Relaxed structures: Fm-3m CaO(100) on Fm-3m TbN(100)

5 cells of CaO(100) on 5 of TbN(100), with [03-1] along [01-3]; the film is strained by +2.6% and +2.6% in the plane and −1.0% along its normal. The learned potential PET-MAD placed the film on the substrate, for up to three pairs of terminations. DFT then relaxed up to 6 Å on each side of the interface, with the rest of the substrate held and the rest of the film rigid, and the same atoms of each slab alone.

The interface (40 Ca, 45 N, 40 O and 45 Tb atoms), relaxed in r2SCAN+rVV10:
170
Lattice="3.4758 6.9516 0 -6.9516 3.4758 0 0 0 53.76" pbc="T T F"
N -1.743 1.734 7.442
Tb -3.476 3.474 7.409
Tb 0 3.474 7.409
N -5.219 5.21 7.442
N -1.743 5.21 7.442
N 1.733 5.21 7.442
Tb -3.476 6.95 7.409
Tb 0 6.95 7.409
N -1.743 8.686 7.442
Tb -3.476 10.425 7.409
Tb -1.734 1.739 9.781
N -3.481 3.474 9.765
N -0.005 3.474 9.765
Tb -5.21 5.214 9.781
Tb -1.734 5.214 9.781
Tb 1.742 5.214 9.781
N -3.481 6.95 9.765
N -0.005 6.95 9.765
N 3.47 6.95 9.765
Tb -1.734 8.69 9.781
Tb 0 0 12.225
N -1.738 1.738 12.225
Tb -3.476 3.476 12.225
Tb 0 3.476 12.225
N -5.214 5.214 12.225
N -1.738 5.214 12.225
N 1.738 5.214 12.225
Tb -3.476 6.952 12.225
Tb 0 6.952 12.225
N -1.738 8.69 12.225
N 0 0 14.682
Tb -1.738 1.738 14.682
N -3.476 3.476 14.682
N 0 3.476 14.682
Tb -5.214 5.214 14.682
Tb -1.738 5.214 14.682
Tb 1.738 5.214 14.682
N -3.476 6.952 14.682
N 0 6.952 14.682
Tb -1.738 8.69 14.682
Tb 0 0 17.14
N -1.738 1.738 17.14
Tb -3.476 3.476 17.14
Tb 0 3.476 17.14
N -5.214 5.214 17.14
N -1.738 5.214 17.14
N 1.738 5.214 17.14
Tb -3.476 6.952 17.14
Tb 0 6.952 17.14
N -1.738 8.69 17.14
N 0 0 19.598
Tb -1.738 1.738 19.598
N -3.476 3.476 19.598
N 0 3.476 19.598
Tb -5.214 5.214 19.598
Tb -1.738 5.214 19.598
Tb 1.738 5.214 19.598
N -3.476 6.952 19.598
N 0 6.952 19.598
Tb -1.738 8.69 19.598
Tb 0 0 22.056
N -1.738 1.738 22.056
Tb -3.476 3.476 22.056
Tb 0 3.476 22.056
N -5.214 5.214 22.056
N -1.738 5.214 22.056
N 1.738 5.214 22.056
Tb -3.476 6.952 22.056
Tb 0 6.952 22.056
N -1.738 8.69 22.056
Tb -1.712 1.762 24.521
N -3.489 3.471 24.548
N 0 3.476 24.476
Tb -5.238 5.239 24.522
Tb -1.713 5.188 24.522
Tb 1.712 5.189 24.523
N -3.463 6.955 24.549
N -0.004 6.965 24.549
Tb -1.738 8.689 24.495
N -3.471 10.414 24.549
N -1.675 1.71 26.867
Tb -3.533 3.508 26.874
N -1.768 5.148 26.867
N 1.671 5.243 26.868
N -5.187 5.278 26.868
Tb -3.417 6.917 26.875
Tb 3.443 6.893 26.875
Tb 0.034 7.01 26.875
N -1.739 8.689 26.921
Tb 0 3.475 27.091
O 0.001 3.472 29.657
Ca -1.736 8.685 29.729
Ca -0.473 1.078 29.863
Ca -2.392 3.949 29.862
O -4.731 4.106 29.888
O 2.844 5.691 29.889
Ca 0.483 5.864 29.861
O -2.22 6.313 29.888
Ca -4.557 6.468 29.863
O 0.636 8.202 29.888
O -0.352 1.081 32.161
Ca 0.002 3.472 32.196
O -2.388 3.826 32.161
Ca -4.867 4.128 32.168
O 0.358 5.862 32.161
Ca -2.08 6.29 32.167
O -4.559 6.592 32.162
Ca 0.66 8.34 32.167
O -1.735 8.685 32.205
Ca -4.131 9.029 32.168
Ca -0.345 1.038 34.534
O 0.002 3.471 34.534
Ca -2.431 3.819 34.534
O -4.864 4.166 34.534
Ca 0.35 5.904 34.534
O -2.083 6.252 34.534
Ca -4.516 6.599 34.534
O 0.698 8.337 34.534
Ca -1.736 8.685 34.534
O -4.169 9.032 34.534
O -0.345 1.038 36.907
Ca 0.002 3.471 36.907
O -2.431 3.819 36.907
Ca -4.864 4.166 36.907
O 0.35 5.904 36.907
Ca -2.083 6.252 36.907
O -4.516 6.599 36.907
Ca 0.698 8.337 36.907
O -1.736 8.685 36.907
Ca -4.169 9.032 36.907
Ca -0.345 1.038 39.28
O 0.002 3.471 39.28
Ca -2.431 3.819 39.28
O -4.864 4.166 39.28
Ca 0.35 5.904 39.28
O -2.083 6.252 39.28
Ca -4.516 6.599 39.28
O 0.698 8.337 39.28
Ca -1.736 8.685 39.28
O -4.169 9.032 39.28
O -0.345 1.038 41.653
Ca 0.002 3.471 41.653
O -2.431 3.819 41.653
Ca -4.864 4.166 41.653
O 0.35 5.904 41.653
Ca -2.083 6.252 41.653
O -4.516 6.599 41.653
Ca 0.698 8.337 41.653
O -1.736 8.685 41.653
Ca -4.169 9.032 41.653
Ca -0.343 1.038 44.02
O 0 3.47 44.014
Ca -2.428 3.819 44.02
O -4.866 4.165 44.014
Ca 0.352 5.904 44.02
O -2.086 6.25 44.014
Ca -4.514 6.599 44.02
O 0.695 8.336 44.014
Ca -1.733 8.685 44.02
O -4.171 9.031 44.014
O -0.347 1.034 46.326
Ca 0.003 3.469 46.349
O -2.432 3.815 46.326
Ca -4.863 4.164 46.349
O 0.348 5.9 46.326
Ca -2.082 6.249 46.349
O -4.518 6.595 46.326
Ca 0.699 8.335 46.349
O -1.737 8.681 46.326
Ca -4.168 9.03 46.349

The strained slab of Fm-3m CaO(100) alone (40 Ca and 40 O atoms), relaxed in r2SCAN+rVV10:
80
Lattice="3.4758 6.9516 0 -6.9516 3.4758 0 0 0 30.24" pbc="T T F"
Ca -0.343 1.038 6.873
O 0.003 3.471 6.89
Ca -2.429 3.819 6.873
O -4.863 4.166 6.89
Ca 0.352 5.904 6.873
O -2.083 6.251 6.89
Ca -4.514 6.599 6.873
O 0.698 8.337 6.89
Ca -1.734 8.685 6.873
O -4.168 9.032 6.89
O -0.344 1.038 9.19
Ca 0.004 3.471 9.2
O -2.43 3.819 9.19
Ca -4.862 4.166 9.2
O 0.351 5.904 9.19
Ca -2.082 6.252 9.2
O -4.515 6.6 9.19
Ca 0.699 8.337 9.2
O -1.735 8.685 9.19
Ca -4.167 9.033 9.2
Ca -0.344 1.039 11.561
O 0.004 3.472 11.561
Ca -2.429 3.819 11.561
O -4.862 4.167 11.561
Ca 0.351 5.905 11.561
O -2.082 6.253 11.561
Ca -4.515 6.6 11.561
O 0.699 8.338 11.561
Ca -1.734 8.686 11.561
O -4.167 9.033 11.561
O -0.344 1.039 13.934
Ca 0.004 3.472 13.934
O -2.429 3.819 13.934
Ca -4.862 4.167 13.934
O 0.351 5.905 13.934
Ca -2.082 6.253 13.934
O -4.515 6.6 13.934
Ca 0.699 8.338 13.934
O -1.734 8.686 13.934
Ca -4.167 9.033 13.934
Ca -0.344 1.039 16.307
O 0.004 3.472 16.307
Ca -2.429 3.819 16.307
O -4.862 4.167 16.307
Ca 0.351 5.905 16.307
O -2.082 6.253 16.307
Ca -4.515 6.6 16.307
O 0.699 8.338 16.307
Ca -1.734 8.686 16.307
O -4.167 9.033 16.307
O -0.344 1.039 18.68
Ca 0.004 3.472 18.68
O -2.429 3.819 18.68
Ca -4.862 4.167 18.68
O 0.351 5.905 18.68
Ca -2.082 6.253 18.68
O -4.515 6.6 18.68
Ca 0.699 8.338 18.68
O -1.734 8.686 18.68
Ca -4.167 9.033 18.68
Ca -0.342 1.039 21.047
O 0.001 3.47 21.041
Ca -2.427 3.82 21.047
O -4.865 4.166 21.041
Ca 0.354 5.905 21.047
O -2.084 6.251 21.041
Ca -4.513 6.6 21.047
O 0.696 8.337 21.041
Ca -1.732 8.686 21.047
O -4.17 9.032 21.041
O -0.345 1.035 23.353
Ca 0.005 3.47 23.376
O -2.431 3.816 23.353
Ca -4.861 4.165 23.376
O 0.35 5.901 23.353
Ca -2.081 6.25 23.376
O -4.516 6.596 23.353
Ca 0.7 8.336 23.376
O -1.736 8.682 23.353
Ca -4.166 9.031 23.376
